Relaxed structures: FrMnF3

One point defect at a time was put into FrMnF3: F vacancy; Mn vacancy; Fr vacancy. The perfect cell has 30 atoms. Its lattice was held, and the atoms relaxed.

FrMnF3 (Pm-3m), spin-polarized, relaxed in PBEsol:
{"group": "Pm-3m", "cell": {"a": 4.336}, "sites": [["F", "3c", 0, 0.5, 0.5], ["Fr", "1a", 0, 0, 0], ["Mn", "1b", 0.5, 0.5, 0.5]]}

FrMnF3 (Pm-3m), spin-polarized, relaxed in r2SCAN:
{"group": "Pm-3m", "cell": {"a": 4.369}, "sites": [["F", "3c", 0, 0.5, 0.5], ["Fr", "1a", 0, 0, 0], ["Mn", "1b", 0.5, 0.5, 0.5]]}

A neutral F vacancy in FrMnF3 (Pm-3m), 30-atom cell, spin-polarized, relaxed in PBEsol:
{"group": "Fmm2", "cell": {"a": 8.672, "b": 26.015, "c": 8.672}, "sites": [["F", "4a", 0, 0, 0.849], ["F", "8c", 0, 0.0827, 0.5834], ["F", "8c", 0, 0.0846, 0.0822], ["F", "8c", 0, 0.1666, 0.3336], ["F", "8c", 0, 0.1666, 0.8319], ["F", "8c", 0, 0.2498, 0.0826], ["F", "8d", 0.2399, 0, 0.5818], ["F", "16e", 0.2493, 0.1665, 0.5828], ["Fr", "8b", 0.25, 0.25, 0.3328], ["Fr", "16e", 0.2486, 0.0831, 0.3332], ["Mn", "4a", 0, 0, 0.0823], ["Mn", "4a", 0, 0, 0.5836], ["Mn", "8c", 0, 0.1667, 0.5831], ["Mn", "8c", 0, 0.1668, 0.0824]]}

A neutral F vacancy in FrMnF3 (Pm-3m), 30-atom cell, spin-polarized, relaxed in r2SCAN:
{"group": "Fmm2", "cell": {"a": 8.738, "b": 26.214, "c": 8.738}, "sites": [["F", "4a", 0, 0, 0.848], ["F", "8c", 0, 0.0831, 0.5852], ["F", "8c", 0, 0.0858, 0.0791], ["F", "8c", 0, 0.1668, 0.3335], ["F", "8c", 0, 0.1669, 0.8315], ["F", "8c", 0, 0.2498, 0.0824], ["F", "8d", 0.2366, 0, 0.5806], ["F", "16e", 0.2491, 0.1668, 0.5826], ["Fr", "8b", 0.25, 0.25, 0.3325], ["Fr", "16e", 0.2482, 0.0836, 0.3331], ["Mn", "4a", 0, 0, 0.0855], ["Mn", "4a", 0, 0, 0.5909], ["Mn", "8c", 0, 0.1668, 0.5831], ["Mn", "8c", 0, 0.1672, 0.0819]]}

A neutral Mn vacancy in FrMnF3 (Pm-3m), 30-atom cell, spin-polarized, relaxed in PBEsol:
{"group": "I4/mmm", "cell": {"a": 6.132, "c": 26.015}, "sites": [["F", "4e", 0, 0, 0.0897], ["F", "4e", 0, 0, 0.2535], ["F", "4e", 0, 0, 0.3997], ["F", "8h", 0.2102, 0.2102, 0], ["F", "16m", 0.2485, 0.2485, 0.3299], ["Fr", "4d", 0, 0.5, 0.25], ["Fr", "8g", 0, 0.5, 0.0812], ["Mn", "2a", 0, 0, 0], ["Mn", "4e", 0, 0, 0.1672], ["Mn", "4e", 0, 0, 0.3291]]}

A neutral Mn vacancy in FrMnF3 (Pm-3m), 30-atom cell, spin-polarized, relaxed in r2SCAN:
{"group": "I4/mmm", "cell": {"a": 6.179, "c": 26.214}, "sites": [["F", "4e", 0, 0, 0.0891], ["F", "4e", 0, 0, 0.2534], ["F", "4e", 0, 0, 0.3994], ["F", "8h", 0.2091, 0.2091, 0], ["F", "16m", 0.2477, 0.2477, 0.3299], ["Fr", "4d", 0, 0.5, 0.25], ["Fr", "8g", 0, 0.5, 0.081], ["Mn", "2a", 0, 0, 0], ["Mn", "4e", 0, 0, 0.167], ["Mn", "4e", 0, 0, 0.329]]}

A neutral Fr vacancy in FrMnF3 (Pm-3m), 30-atom cell, spin-polarized, relaxed in PBEsol:
{"group": "I-4m2", "cell": {"a": 6.132, "c": 26.015}, "sites": [["F", "4f", 0, 0.5, 0.1598], ["F", "4f", 0, 0.5, 0.5001], ["F", "4f", 0, 0.5, 0.6597], ["F", "8h", 0.2499, 0.2501, 0.75], ["F", "16j", 0.2481, 0.2483, 0.5816], ["Fr", "2b", 0, 0, 0.5], ["Fr", "4e", 0, 0, 0.1616], ["Fr", "4e", 0, 0, 0.3356], ["Mn", "2c", 0, 0.5, 0.25], ["Mn", "2d", 0, 0.5, 0.75], ["Mn", "4f", 0, 0.5, 0.0786], ["Mn", "4f", 0, 0.5, 0.5786]]}
